Relaxed surfaces of Pt2BiP7F24 (R3m)

Miller indices refer to the conventional cell with roughly a = 11.7 Å, c = 14.8 Å. A slab's termination, or an adsorbate's site, needn't be the most stable one. Unless it was free, the lattice is the bulk crystal's, which may come from another functional.

A (11-20) slab (2 Bi, 48 F, 14 P and 4 Pt atoms), relaxed in r2SCAN+rVV10:
68
Lattice="8.157 0 0 0.383 11.664 0 0 0 26.0319" pbc="T T F"
F 3.43 4.927 7.216
F 7.188 10.505 7.175
F 6.926 1.197 7.315
F 3.499 7.263 7.38
P 7.071 11.632 8.237
F 5.144 0.015 8.336
P 3.219 6.026 8.289
F 1.67 6.099 8.287
F 1.602 3.37 8.619
F 1.639 8.82 8.93
F 5.371 3.043 8.98
F 5.662 8.709 9.048
F 3.204 10.192 10.04
F 3.26 1.559 10.145
Bi 1.315 2.045 10.101
F 7.111 4.09 10.131
P 1.689 9.856 10.089
Pt 8.265 11.407 10.101
P 5.537 4.028 10.175
Pt 4.382 5.924 10.204
P 5.717 7.694 10.238
F 7.269 7.511 10.263
F 5.422 3.003 11.341
F 1.693 8.854 11.272
F 5.61 8.741 11.394
F 1.478 3.392 11.58
F 1.498 6.105 11.823
P 6.808 0.013 12.022
F 5.26 0.066 11.985
P 3.044 6.009 11.993
F 7.079 1.261 12.91
F 7.154 4.737 12.934
F 3.215 7.233 12.947
F 3.283 10.732 12.948
F 3.023 1.401 13.085
F 3.091 4.9 13.084
F 7.271 7.093 13.122
F 7.346 10.569 13.098
P 2.852 0.177 14.039
P 6.999 5.845 14.01
F 5.451 5.898 14.046
F 1.307 0.272 14.209
F 1.67 9.224 14.452
F 5.419 2.909 14.637
F 5.613 8.835 14.691
F 1.501 3.022 14.76
Pt 4.19 0.092 15.828
F 7.078 1.679 15.769
P 5.526 1.862 15.794
P 1.497 4.024 15.943
Pt 8.074 5.575 15.931
F 3.451 7.391 15.886
Bi 1.507 7.877 15.931
P 5.729 9.86 15.857
F 7.303 9.923 15.901
F 3.013 4.36 15.992
F 5.47 2.877 16.984
F 1.448 2.988 17.102
F 5.563 8.875 17.052
F 1.794 9.202 17.413
P 3.027 0.194 17.742
F 1.478 0.267 17.745
F 5.336 5.847 17.696
P 6.88 5.8 17.795
F 3.307 1.431 18.652
F 7.118 7.029 18.717
F 3.621 10.759 18.816
F 6.997 4.673 18.857

A (10-11) slab (2 Bi, 48 F, 14 P and 4 Pt atoms), relaxed in r2SCAN+rVV10 with the first 34 atoms held:
68
Lattice="8.157 0 0 -0.1915 8.1547 0 0 0 32.4921" pbc="T T F"
P 2.357 3.11 12.948
P 4.912 5.726 12.948
F 0.696 7.288 12.983
F 2.427 1.561 13.088
F 0.803 3.246 13.081
F 6.462 5.692 13.088
F 4.74 7.276 13.081
F 6.567 1.553 13.483
Pt 3.63 4.422 14.231
F 0.84 1.647 15.383
F 0.764 5.579 15.361
F 2.406 7.26 15.361
F 6.339 7.276 15.383
F 4.809 1.617 15.526
F 6.462 3.309 15.526
P 2.317 5.705 15.484
P 4.912 3.17 15.563
P 0.931 1.716 16.929
P 6.272 7.184 16.929
F 2.406 5.617 17.042
F 2.476 1.685 17.057
F 0.696 3.24 17.124
F 4.74 3.338 17.11
F 6.339 5.639 17.057
F 4.742 7.383 17.124
Pt 7.945 0.207 18.081
F 4.32 1.691 19.532
F 2.235 3.402 19.549
F 6.376 3.796 19.532
F 4.617 5.84 19.549
Bi 6.32 1.794 19.632
F 0.649 5.697 19.582
P 0.74 7.245 19.616
F 2.285 7.372 19.582
F 1.063 1.443 7.201
F 6.548 7.058 7.201
P 1.147 1.517 8.755
P 6.476 6.972 8.755
F 2.692 1.541 8.876
F 0.849 3.032 8.934
F 6.488 5.427 8.876
F 4.954 7.235 8.934
Pt -0.183 8.146 9.896
F 4.558 1.483 11.284
F 6.59 3.563 11.284
F 2.421 3.199 11.39
F 0.851 5.5 11.44
F 4.824 5.659 11.39
F 2.487 7.175 11.44
Bi 6.552 1.568 11.486
P 0.943 7.047 11.47
P 2.166 3.295 21.107
P 4.722 5.912 21.107
F 0.493 7.486 21.125
F 2.228 1.743 21.243
F 0.608 3.416 21.234
F 6.275 5.886 21.243
F 4.564 7.467 21.234
F 6.362 1.753 21.628
Pt 3.432 4.615 22.362
F 0.568 5.765 23.474
F 2.216 7.452 23.474
P 2.113 5.904 23.609
F 4.564 1.85 23.771
P 4.678 3.398 23.77
F 6.223 3.548 23.771
F 2.208 5.811 25.16
F 4.439 3.631 25.292

A (21-31) slab (3 Bi, 72 F, 21 P and 6 Pt atoms), relaxed in r2SCAN+rVV10 with the first 64 atoms held:
102
Lattice="8.157 0 0 0.5745 18.401 0 0 0 29.7107" pbc="T T F"
P 5.992 14.976 11.625
F 7.27 5.853 11.698
F 7.545 15.157 11.684
F 5.368 1.365 11.949
F 1.435 1.389 11.962
F 5.68 10.646 12.071
P 7.034 4.4 12.199
P 7.226 10.547 12.158
Pt 4.719 16.721 12.194
F 5.489 4.429 12.327
F 5.922 13.65 12.437
P 5.457 0.025 12.749
F 3.348 9.258 12.72
F 7.585 18.259 12.694
F 7.317 9.145 12.813
F 1.781 13.817 12.794
P 1.502 1.991 13.39
F 7.461 11.427 13.418
F 3.032 2.256 13.476
F 3.417 11.459 13.511
F 1.59 7.418 13.61
F 5.73 7.072 13.801
F 1.887 16.297 13.848
Pt 8.178 3.558 13.9
P 3.437 16.189 13.943
P 3.245 10.011 14.079
F 5.368 0.637 14.184
F 1.435 0.663 14.188
F 1.695 10.042 14.22
F 3.645 5.531 14.543
F 7.508 14.743 14.456
Bi 1.645 5.668 14.587
F 3.54 14.78 14.598
P 5.8 7.666 15.238
F 7.354 7.846 15.297
F 7.653 16.943 15.311
F 3.609 17.025 15.255
F 1.818 12.479 15.575
F 5.751 12.455 15.562
F 5.489 3.336 15.684
P 7.034 3.237 15.771
Pt 4.527 9.41 15.806
P 7.417 15.491 15.812
F 5.872 15.52 15.94
F 5.73 6.339 16.05
F 3.157 1.947 16.333
F 7.393 10.948 16.307
F 7.125 1.834 16.426
F 1.59 6.506 16.407
P 5.84 11.115 16.362
F 7.27 4.116 17.031
P 1.885 13.081 17.002
F 3.226 4.148 17.124
F 3.415 13.347 17.089
F 1.398 0.107 17.223
F 6.113 18.162 17.414
F 1.695 8.987 17.461
Pt 8.561 14.648 17.513
P 3.245 8.878 17.556
P 3.054 2.7 17.692
F 1.504 2.732 17.833
F 5.751 11.727 17.797
F 1.818 11.754 17.801
F 3.348 7.469 18.211
F 7.285 10.893 7.216
F 7.49 13.099 8.036
F 1.653 8.669 8.356
P 7.207 11.667 8.564
F 5.663 11.733 8.677
F 3.694 16.608 9.07
P 1.718 9.291 9.781
F 3.238 9.614 9.828
F 3.181 0.399 9.894
F 1.856 14.696 9.96
F 5.936 14.38 10.185
Pt 8.361 10.839 10.27
P 3.509 17.35 10.421
F 1.96 17.402 10.475
F 1.711 7.966 10.585
F 7.127 3.664 10.833
F 3.806 12.762 10.89
Bi 1.813 12.972 10.981
F 3.941 16.472 18.065
Bi 1.972 16.791 18.255
P 5.578 0.333 18.866
F 3.452 9.724 18.85
F 7.144 0.44 18.978
F 5.599 5.125 19.126
F 5.845 14.386 19.313
Pt 4.348 2.101 19.396
P 7.389 14.289 19.376
F 6.021 17.391 19.65
F 7.237 3.592 19.86
P 5.694 3.792 19.927
F 7.495 12.877 20.014
F 2.191 17.645 20.056
F 7.654 15.15 20.641
F 1.53 1.835 21.094
P 3.075 1.731 21.201
F 5.615 4.397 21.36
F 3.194 0.41 22.006
F 3.271 2.721 22.391

A (10-10) slab (4 Bi, 96 F, 28 P and 8 Pt atoms), relaxed in r2SCAN+rVV10 with the first 70 atoms held:
136
Lattice="11.3995 0 0 0 14.4561 0 0 0 29.9558" pbc="T T F"
P 0 6.611 11.712
P 3.871 1.792 11.836
P 7.528 1.792 11.836
P 3.822 8.894 11.808
P 7.578 8.894 11.808
P 0 13.713 11.77
F 4.229 13.164 12.043
F 7.171 13.164 12.043
F 4.524 5.518 12.213
F 6.875 5.518 12.213
F 1.183 5.755 12.252
F 10.217 5.755 12.252
F 1.171 12.854 12.315
F 10.229 12.854 12.315
F 2.764 8.036 12.549
F 8.636 8.036 12.549
F 2.813 0.936 12.591
F 8.587 0.936 12.591
F 0 0.385 12.839
Pt 5.7 2.521 12.892
P 5.7 4.743 12.892
F 0 7.682 12.854
Pt 5.7 9.348 12.892
Bi 5.7 12.098 12.892
F 1.765 3.217 13.811
F 9.634 3.217 13.811
F 1.704 10.574 13.833
F 9.695 10.574 13.833
F 5.7 5.518 14.249
F 2.804 5.204 14.564
F 8.595 5.204 14.564
F 2.817 12.501 14.556
F 8.583 12.501 14.556
F 5.7 13.164 14.59
P 5.7 1.792 15.003
P 1.878 4.075 15.098
P 9.521 4.075 15.098
P 5.7 8.894 15.061
P 1.828 11.43 15.127
P 9.571 11.43 15.127
F 1.471 8.345 15.333
F 9.929 8.345 15.333
F 1.175 0.7 15.504
F 10.224 0.7 15.504
F 4.517 0.936 15.543
F 6.882 0.936 15.543
F 4.529 8.036 15.606
F 6.871 8.036 15.606
F 2.936 3.217 15.839
F 8.463 3.217 15.839
F 2.887 10.574 15.881
F 8.512 10.574 15.881
F 5.7 2.863 16.144
F 5.7 10.023 16.13
Pt 0 4.529 16.183
Bi 0 7.28 16.183
Pt 0 12.158 16.183
P 0 14.38 16.183
F 3.995 5.755 17.124
F 7.404 5.755 17.124
F 3.935 12.854 17.102
F 7.465 12.854 17.102
F 0 0.7 17.54
F 2.883 7.682 17.847
F 8.516 7.682 17.847
F 2.896 0.385 17.854
F 8.504 0.385 17.854
F 0 8.345 17.881
P 0 11.43 18.294
P 0 4.075 18.351
F 1.617 5.863 7.184
F 9.783 5.863 7.184
F 1.789 12.736 7.242
F 9.611 12.736 7.242
F 2.777 0.304 7.95
F 8.622 0.304 7.95
F 2.747 7.777 7.928
F 8.653 7.777 7.928
P 1.803 6.67 8.495
P 9.596 6.67 8.495
P 1.889 13.618 8.516
P 9.51 13.618 8.516
F 1.454 3.46 8.657
F 9.945 3.46 8.657
F 1.171 10.369 8.972
F 10.229 10.369 8.972
F 2.884 5.795 9.185
F 8.516 5.795 9.185
F 2.972 12.798 9.263
F 8.428 12.798 9.263
Bi 0 2.418 9.56
Pt 0 7.37 9.621
Pt 0 14.093 9.585
P 0 9.58 9.651
F 3.997 0.945 10.537
F 7.403 0.945 10.537
F 3.938 8.04 10.517
F 7.462 8.04 10.517
F 0 10.356 11.011
F 0 3.534 11.227
F 2.891 2.866 11.26
F 8.509 2.866 11.26
F 2.907 10.027 11.264
F 8.492 10.027 11.264
P 3.878 6.62 18.414
P 7.522 6.62 18.414
P 3.824 13.712 18.385
P 7.576 13.712 18.385
F 4.208 3.505 18.638
F 7.192 3.505 18.638
F 4.522 10.375 18.746
F 6.877 10.375 18.746
F 1.186 10.585 18.829
F 10.213 10.585 18.829
F 1.17 3.218 18.903
F 10.229 3.218 18.903
F 2.76 12.864 19.133
F 8.639 12.864 19.133
F 2.823 5.771 19.183
F 8.576 5.771 19.183
F 0 5.211 19.408
Pt 5.7 7.378 19.442
P 5.7 9.593 19.416
F 0 12.523 19.411
Bi 5.7 2.453 19.462
Pt 5.7 14.145 19.485
F 5.7 10.374 20.774
F 5.7 3.533 21.152
P 5.7 6.748 21.588
P 5.7 13.67 21.653
F 4.515 5.924 22.159
F 6.884 5.924 22.159
F 4.528 12.822 22.214
F 6.872 12.822 22.214
F 5.7 0.361 22.701
F 5.7 7.89 22.65

A (02-21) slab (3 Bi, 72 F, 21 P and 6 Pt atoms), relaxed in r2SCAN+rVV10 with the first 61 atoms held:
102
Lattice="11.3995 0 0 -5.6997 10.1838 0 0 0 30.9722" pbc="T T F"
F -1.171 6.355 11.901
F 1.171 6.355 11.901
F 3.935 1.215 12.043
F 7.465 1.215 12.043
F 2.896 3.338 11.973
F 8.504 3.338 11.973
F 0 8.404 12.048
F 4.229 6.56 12.259
F 7.171 6.56 12.259
F 0 3.534 12.372
F -2.813 8.846 12.461
F 2.813 8.846 12.461
Pt 0 0.259 12.688
P 0 6.991 12.695
P 0 2.362 13.406
P -3.871 9.412 13.452
P 3.871 9.412 13.452
F 2.817 0.057 14.338
F 8.583 0.057 14.338
F -1.175 2.876 14.299
F 1.175 2.876 14.299
F 4.517 3.113 14.339
F 6.882 3.113 14.339
F 5.7 5.131 14.392
F -3.995 8.184 14.4
F 3.995 8.184 14.4
F 5.7 0.696 14.52
F -2.936 5.367 14.795
F 2.936 5.367 14.795
Pt 0 6.72 14.894
P 5.7 3.749 15.126
P -1.878 5.94 15.774
P 1.878 5.94 15.774
Bi 0 9.323 15.783
F -2.804 6.835 16.644
F 2.804 6.835 16.644
F -4.529 9.852 16.573
F 4.529 9.852 16.573
F 0 1.717 16.719
F -1.765 4.712 16.714
F 1.765 4.712 16.714
F -1.471 10.057 16.931
F 1.471 10.057 16.931
F 5.7 7.031 17.044
F 2.813 2.159 17.132
F 8.587 2.159 17.132
P 0 0.304 17.366
Pt 5.7 3.755 17.359
P 3.871 2.725 18.123
P 7.528 2.725 18.123
P 5.7 5.859 18.077
F 2.883 3.554 19.009
F 8.516 3.554 19.009
F 4.524 6.373 18.97
F 6.875 6.373 18.97
F -1.183 6.609 19.01
F 1.183 6.609 19.01
F 3.995 1.497 19.071
F 7.404 1.497 19.071
F 0 8.627 19.063
F 0 4.193 19.191
F 4.53 2.877 7.2
F 6.87 2.877 7.2
F 5.7 4.921 7.4
P 5.7 3.495 8.014
F 0 1.61 9.717
F -4.517 9.767 9.684
F 4.517 9.767 9.684
F 5.7 7.249 9.82
F 2.762 1.877 10.124
F 8.638 1.877 10.124
Pt 5.7 3.21 10.209
P 0 0.233 10.455
P 3.823 2.44 11.109
P 7.576 2.44 11.109
Bi 5.7 5.768 11.169
F -2.759 8.868 19.474
F 2.759 8.868 19.474
Pt 0 0.035 19.558
P 0 7.243 19.812
P -3.828 9.43 20.443
P 3.828 9.43 20.443
Bi 0 2.64 20.459
F 2.776 0.133 21.34
F 8.624 0.133 21.34
F -3.958 8.195 21.373
F 3.958 8.195 21.373
F -1.457 3.349 21.633
F 1.457 3.349 21.633
F 5.7 0.332 21.688
F -2.906 5.663 21.936
F 2.906 5.663 21.936
Pt 0 7.253 22.024
P 0 9.358 22.733
P -1.812 6.251 22.869
P 1.812 6.251 22.869
F -1.174 9.864 23.623
F 1.174 9.864 23.623
F -2.741 7.131 23.761
F 2.741 7.131 23.761
F -1.647 5.061 23.85
F 1.647 5.061 23.85

A (12-32) slab (4 Bi, 96 F, 28 P and 8 Pt atoms), relaxed in r2SCAN+rVV10 with the first 76 atoms held:
136
Lattice="11.6703 0 0 0.2677 14.0147 0 0 0 30.5197" pbc="T T F"
P 6.1 0.869 11.738
Bi 2.3 5.55 11.713
P 10.101 5.54 11.7
P 10.372 12.562 11.719
P 6.322 7.891 11.844
F 3.352 11.488 12.238
F 9.084 4.568 12.354
F 9.36 11.578 12.377
F 3.659 4.295 12.487
F 6.345 4.115 12.637
F 6.385 11.021 12.599
F 10.43 6.424 12.936
F 2.204 13.422 12.922
F 10.612 13.461 12.977
F 2.222 6.715 13.343
Pt 5.864 0.011 13.767
F 0.55 9.256 13.861
P 6.368 11.829 13.923
F 0.51 2.252 13.97
P 6.322 4.917 13.972
Pt 6.329 7.15 13.951
F 9.494 2.052 14.092
F 9.187 8.764 14.187
F 3.249 1.837 14.307
F 3.525 8.866 14.317
F 11.076 11.183 14.542
F 5.241 11.042 14.643
F 7.602 11.189 14.62
F 1.693 4.136 14.693
F 5.19 4.137 14.701
F 7.529 4.19 14.654
F 11.025 4.198 14.658
F 1.766 11.114 14.674
P 4.266 0.904 15.016
Bi 8.135 0.914 15.029
P 4.537 7.925 15.035
P 8.164 7.879 14.97
P 0.533 10.248 15.054
P 0.487 3.255 15.16
F 9.187 6.852 15.554
F 3.525 6.942 15.693
F 3.517 13.947 15.67
F 9.762 13.674 15.803
F 0.55 6.385 15.915
F 0.778 13.494 15.953
F 8.039 8.786 16.238
F 4.595 1.788 16.252
F 4.777 8.825 16.293
F 8.057 2.079 16.658
Pt 0.296 9.39 17.083
F 6.385 4.62 17.177
P 0.533 7.192 17.239
P 0.487 0.281 17.287
Pt 0.493 2.514 17.267
F 6.613 11.63 17.286
F 3.926 11.43 17.407
F 3.352 4.128 17.502
F 9.36 4.23 17.632
F 9.352 11.216 17.623
F 5.241 6.547 17.858
F 1.766 6.553 17.936
F 11.076 6.406 17.958
F 7.602 6.478 17.989
F 7.796 13.515 18.009
F 11.293 13.516 18.017
F 1.961 13.569 17.97
F 5.458 13.577 17.974
P 2.329 3.243 18.286
Bi 2.568 10.292 18.344
P 10.369 10.283 18.331
P 10.372 3.289 18.351
P 6.368 5.612 18.369
P 6.59 12.634 18.476
F 3.352 2.216 18.87
F 9.36 2.306 19.008
F 9.352 9.311 18.985
F 0.338 4.53 7.205
F 0.47 11.353 7.407
F 10.81 6.431 7.855
F 1.707 13.265 7.994
F 11.022 13.334 7.997
F 1.5 6.401 8.059
P 0.27 5.518 8.404
P 0.505 12.433 8.528
F 0.324 1.636 9.291
F 0.223 8.821 9.26
Pt 11.696 4.654 10.43
F 6.403 13.89 10.54
P 0.292 2.463 10.612
P 0.355 9.546 10.639
F 3.657 6.637 10.721
F 6.36 6.888 10.658
Pt 0.482 11.764 10.651
F 3.323 13.38 10.853
F 9.088 6.473 10.984
F 9.337 13.463 10.979
F 4.976 1.796 11.2
F 1.503 8.657 11.216
F 10.86 1.648 11.335
F 1.551 1.857 11.293
F 5.186 8.826 11.342
F 7.337 1.736 11.362
F 7.532 8.778 11.396
F 10.83 8.845 11.352
P 2.321 12.504 11.67
F 3.88 8.964 19.064
F 6.59 8.811 19.306
F 6.454 1.77 19.371
F 2.196 4.145 19.55
F 10.635 4.18 19.6
F 10.714 11.156 19.565
F 2.557 11.386 20.018
Pt 6.139 4.805 20.414
P 6.566 9.656 20.62
Pt 6.598 11.872 20.559
P 6.444 2.629 20.668
F 9.963 6.872 20.724
F 9.437 13.501 20.774
F 3.467 6.598 20.957
F 3.827 13.608 21.099
F 7.758 8.915 21.329
F 5.321 1.854 21.416
F 7.675 2.014 21.382
F 5.424 8.9 21.362
P 4.499 5.669 21.646
Bi 8.458 5.889 21.628
P 8.441 12.607 21.573
P 4.861 12.648 21.745
F 9.46 11.574 22.133
F 9.588 4.378 22.285
F 3.5 4.658 22.269
F 3.896 11.646 22.429
F 8.305 13.495 22.841
F 4.813 6.519 22.905
F 5.204 13.504 23.001
F 8.536 6.883 23.358

A (01-12) slab (2 Bi, 48 F, 14 P and 4 Pt atoms), relaxed in r2SCAN+rVV10 with the first 24 atoms held:
68
Lattice="8.157 0 0 0 11.3995 0 0 0 26.535" pbc="T T F"
F 0.696 2.804 11.393
F 0.696 8.595 11.393
F 4.74 2.883 11.453
F 4.74 8.516 11.453
F 0.764 5.7 11.833
F 4.32 0 11.968
P 2.317 5.7 12.009
Bi 6.32 0 12.112
F 2.406 4.524 13.035
F 2.406 6.875 13.035
F 6.339 4.529 13.062
F 6.339 6.871 13.062
F 2.235 1.183 13.203
F 2.235 10.217 13.203
F 6.376 1.471 13.473
F 6.376 9.929 13.473
P 6.272 5.7 14.077
P 2.165 0 14.213
F 0.612 0 14.403
F 4.742 5.7 14.356
F 0.649 2.764 14.868
F 4.617 2.887 14.947
F 4.617 8.512 14.947
F 0.649 8.636 14.868
F 6.465 1.169 7.223
F 6.465 10.231 7.223
F 2.611 4.525 7.334
F 2.611 6.874 7.334
P 6.422 0 8.247
P 2.431 5.7 8.342
F 0.876 5.7 8.407
F 4.9 0 8.556
F 0.842 2.933 9.039
F 0.842 8.466 9.039
F 4.832 2.853 9.099
F 4.832 8.547 9.099
Pt 7.921 0 9.881
F 2.469 1.748 10.231
P 0.923 1.87 10.176
Pt 3.632 5.7 10.214
P 0.923 9.529 10.176
F 2.469 9.652 10.231
P 4.905 3.883 10.273
F 6.46 4.021 10.302
F 6.46 7.379 10.302
P 4.905 7.516 10.273
Pt 7.731 5.7 15.727
Pt 3.454 0 16.015
P 0.747 3.839 15.992
F 2.291 3.994 15.991
F 2.291 7.406 15.991
P 0.747 7.56 15.992
P 4.72 1.828 16.091
P 4.72 9.571 16.091
F 6.272 1.722 16.181
F 6.272 9.677 16.181
F 0.589 2.918 17.229
F 0.589 8.481 17.229
F 4.529 2.811 17.288
F 4.529 8.588 17.288
F 0.613 0 17.653
P 2.157 0 17.838
F 4.013 5.7 17.831
Bi 6.015 5.7 17.951
F 2.277 1.177 18.84
F 2.277 10.222 18.84
F 6.158 4.228 19.287
F 6.158 7.172 19.287

A (11-23) slab (3 Bi, 72 F, 21 P and 6 Pt atoms), relaxed in r2SCAN+rVV10 with the first 64 atoms held:
102
Lattice="8.157 0 0 -0.1915 18.0664 0 0 0 29.9116" pbc="T T F"
P 4.912 0.142 11.718
F 6.339 8.999 11.666
F 6.462 0.048 11.827
F 0.649 13.47 12.05
F 4.32 4.36 12.092
Bi 6.32 4.406 12.228
P 6.272 10.435 12.248
F 4.617 13.378 12.164
Pt 3.438 16.466 12.274
F 0.696 1.52 12.453
F 4.74 1.465 12.535
F 4.742 10.525 12.512
F 2.235 5.878 12.88
P 4.72 14.747 12.898
F 6.27 14.888 12.928
F 6.376 6.238 13.042
P 0.74 12.833 13.461
F 2.235 3.639 13.643
F 2.285 12.748 13.561
Pt 7.753 10.967 13.808
F 0.572 16.988 13.804
F 0.649 7.912 13.945
F 6.376 3.454 13.992
F 4.617 8.054 13.98
P 2.125 17.045 13.971
P 2.165 5.085 14.217
F 0.504 14.106 14.323
F 0.612 5.146 14.397
F 4.548 14.199 14.354
F 2.406 0.422 14.563
F 6.339 0.427 14.59
P 0.74 9.278 14.674
F 2.285 9.407 14.701
F 2.215 16.264 15.322
F 6.147 16.277 15.346
P 4.72 7.419 15.398
F 6.27 7.325 15.507
F 0.649 2.68 15.729
F 4.617 2.589 15.844
F 4.129 11.637 15.772
Bi 6.129 11.683 15.908
P 6.08 17.712 15.928
Pt 3.438 5.677 15.954
F 0.504 8.798 16.133
F 4.548 8.742 16.215
F 4.551 17.803 16.192
P 4.72 3.958 16.578
F 6.27 4.099 16.608
F 2.044 13.155 16.559
F 6.184 13.515 16.722
P 0.74 2.044 17.141
F 2.285 1.959 17.241
F 2.044 10.916 17.323
Pt 7.753 0.178 17.488
F 0.572 6.199 17.484
F 0.457 15.189 17.625
P 2.125 6.256 17.651
F 6.184 10.731 17.671
F 4.426 15.331 17.66
P 1.974 12.362 17.897
F 0.504 3.316 18.003
F 4.548 3.41 18.034
F 0.42 12.423 18.077
F 2.215 7.699 18.243
F 6.521 4.004 7.231
F 6.442 1.791 7.979
F 0.89 6.232 8.394
P 6.461 3.225 8.576
F 4.943 3.389 8.877
F 2.404 16.646 9.171
P 0.965 5.594 9.813
F 2.508 5.553 9.94
F 2.397 14.423 9.928
Pt 7.971 3.716 10.121
F 0.84 0.653 10.261
F 4.854 0.756 10.28
P 2.224 15.859 10.507
F 0.669 15.889 10.57
F 0.66 6.857 10.66
F 6.326 11.208 10.895
P 0.939 2.017 11.005
F 2.486 2.128 11.025
P 0.571 16.567 18.337
F 2.115 16.706 18.284
F 2.248 5.459 18.975
P 4.526 14.696 19.086
F 6.08 14.623 19.202
F 4.022 0.904 19.509
Bi 6.025 0.843 19.611
F 4.385 9.863 19.624
Pt 3.247 12.961 19.608
F 0.41 16.107 19.809
F 4.353 16.028 19.894
F 6.26 2.706 20.289
P 4.497 11.246 20.321
F 6.042 11.381 20.385
F 0.364 13.463 21.081
P 1.904 13.506 21.305
F 5.947 18.059 21.41
F 4.26 10.769 21.784
F 2.009 14.921 21.938
F 1.965 12.666 22.611

A (01-11) slab (4 Bi, 96 F, 28 P and 8 Pt atoms), relaxed in r2SCAN+rVV10 with the first 76 atoms held:
136
Lattice="11.3995 0 0 -5.6997 17.5055 0 0 0 29.4299" pbc="T T F"
Pt 5.7 8.184 11.796
Bi 0 13.97 11.763
F -2.804 11.343 11.929
F 2.804 11.343 11.929
F 5.7 2.61 12.021
P 3.871 6.988 12.257
P 7.528 6.988 12.257
P 5.7 1.083 12.36
F 5.7 11.425 12.366
F 2.936 2.731 12.472
F 8.463 2.731 12.472
F -4.529 14.269 12.665
F 4.529 14.269 12.665
F 3.995 5.551 12.843
F 7.404 5.551 12.843
Pt 0 4.008 12.929
P 5.7 10.02 13.05
F -1.471 14.371 13.065
F 1.471 14.371 13.065
F 2.883 7.55 13.332
F 8.516 7.55 13.332
F 5.7 16.206 13.353
P 1.878 3.022 13.569
P 9.521 3.022 13.569
P 5.7 14.671 13.6
F 0 8.117 13.679
F -2.887 16.521 13.869
F 2.887 16.521 13.869
F 4.524 10.277 14.047
F 6.875 10.277 14.047
F 1.765 1.587 14.147
F 9.634 1.587 14.147
F -1.183 10.494 14.149
F 1.183 10.494 14.149
Pt 5.7 0.493 14.514
Bi 0 6.279 14.48
F 2.804 3.652 14.647
F 8.595 3.652 14.647
F 0 12.425 14.739
P -1.828 16.802 14.975
P 1.828 16.802 14.975
F 5.7 3.734 15.084
P 0 10.897 15.077
F -2.764 12.545 15.19
F 2.764 12.545 15.19
F 4.529 6.578 15.383
F 6.871 6.578 15.383
Pt 5.7 13.823 15.647
F -1.704 15.365 15.561
F 1.704 15.365 15.561
P 5.7 2.329 15.767
F -1.471 6.68 15.782
F 1.471 6.68 15.782
F 5.7 8.515 16.071
F -2.817 17.365 16.05
F 2.817 17.365 16.05
P 5.7 6.98 16.317
P -3.822 12.836 16.286
P 3.822 12.836 16.286
F 0 0.426 16.396
F 2.887 8.83 16.587
F 8.512 8.83 16.587
F 4.524 2.586 16.765
F 6.875 2.586 16.765
F 1.183 2.803 16.866
F 10.217 2.803 16.866
F 3.935 11.401 16.865
F 7.465 11.401 16.865
Pt 0 10.308 17.231
Bi 5.7 16.094 17.198
F -2.896 13.467 17.364
F 2.896 13.467 17.364
F 0 4.734 17.456
P -1.828 9.111 17.692
P 1.828 9.111 17.692
F 0 13.549 17.801
F -1.17 12.18 7.213
F 1.17 12.18 7.213
F 0 14.094 7.959
P 0 12.555 8.164
F 4.524 8.151 8.739
F 6.875 8.151 8.739
F 5.7 10.149 9.142
P 5.7 8.668 9.622
F -2.933 10.402 9.769
F 2.933 10.402 9.769
F -1.168 4.513 9.936
F 1.168 4.513 9.936
Pt 0 11.689 10.204
F 0 6.43 10.677
P 0 4.888 10.891
P -1.871 10.702 10.868
P 1.871 10.702 10.868
F 0 15.771 10.893
F 2.839 6.664 11.133
F 8.561 6.664 11.133
F 4.517 0.673 11.437
F 6.882 0.673 11.437
F -1.76 9.269 11.447
F 1.76 9.269 11.447
P 0 3.201 17.813
F 2.766 4.912 18.029
F 8.634 4.912 18.029
F -1.699 7.678 18.283
F 1.699 7.678 18.283
Pt 5.7 6.224 18.388
P 0 12.149 18.491
F -4.236 16.47 18.505
F 4.236 16.47 18.505
F -2.819 9.671 18.766
F 2.819 9.671 18.766
P 3.839 5.255 19.098
P 7.561 5.255 19.098
F 5.7 10.554 19.201
F 2.917 1.163 19.424
F 8.482 1.163 19.424
F -1.177 12.38 19.476
F 1.177 12.38 19.476
F 3.992 3.835 19.709
F 7.408 3.835 19.709
Bi 5.7 8.646 19.84
Pt 0 2.627 19.946
F 2.93 5.892 20.18
F 8.47 5.892 20.18
P 1.82 1.447 20.488
P 9.58 1.447 20.488
F 0 5.862 20.479
F 1.671 0.024 21.088
F 9.729 0.024 21.088
P 0 4.473 21.187
F 4.239 8.857 21.182
F 7.16 8.857 21.182
F 2.742 2.046 21.594
F 8.658 2.046 21.594
F -1.175 4.724 22.177
F 1.175 4.724 22.177
